Relaxed crystal structures

AgZn2InTe4 (I-4), relaxed in HSEsol:
{"group": "I-4", "cell": {"a": 6.235, "c": 12.442}, "sites": [["Zn", "2a", 0, 0, 0], ["In", "2b", 0, 0, 0.5], ["Zn", "2c", 0, 0.5, 0.25], ["Ag", "2d", 0, 0.5, 0.75], ["Te", "8g", 0.2321, 0.2478, 0.127]]}

LuZnAsO (P4/nmm), relaxed in r2SCAN:
{"group": "P4/nmm", "origin": 2, "cell": {"a": 3.881, "c": 8.797}, "sites": [["Lu", "2c", 0.25, 0.25, 0.3807], ["Zn", "2a", 0.75, 0.25, 0], ["As", "2c", 0.25, 0.25, 0.8153], ["O", "2b", 0.75, 0.25, 0.5]]}
